Relaxed structures: Fm-3m SrS(100) on Fm-3m MgO(100)

1 cell of SrS(100) on 2 of MgO(100), with [01-1] along [001]; the film is strained by −1.8% and −1.8% in the plane and +0.8% along its normal. The learned potential PET-MAD placed the film on the substrate, for up to three pairs of terminations. DFT then relaxed up to 6 Å on each side of the interface, with the rest of the substrate held and the rest of the film rigid, and the same atoms of each slab alone.

The strained slab of Fm-3m SrS(100) alone (6 S and 6 Sr atoms), relaxed in r2SCAN+rVV10:
12
Lattice="2.9591 2.9591 0 -2.9591 2.9591 0 0 0 28.8" pbc="T T F"
S 2.939 2.959 6.837
Sr -0.02 2.957 6.885
Sr 2.938 2.958 9.845
S -0.022 2.959 9.863
Sr -0.021 2.958 12.884
S 2.938 2.958 12.884
S -0.021 2.958 15.921
Sr 2.938 2.958 15.921
S 2.943 2.962 18.941
Sr -0.017 2.96 18.959
Sr 2.942 2.959 21.919
S -0.017 2.96 21.963
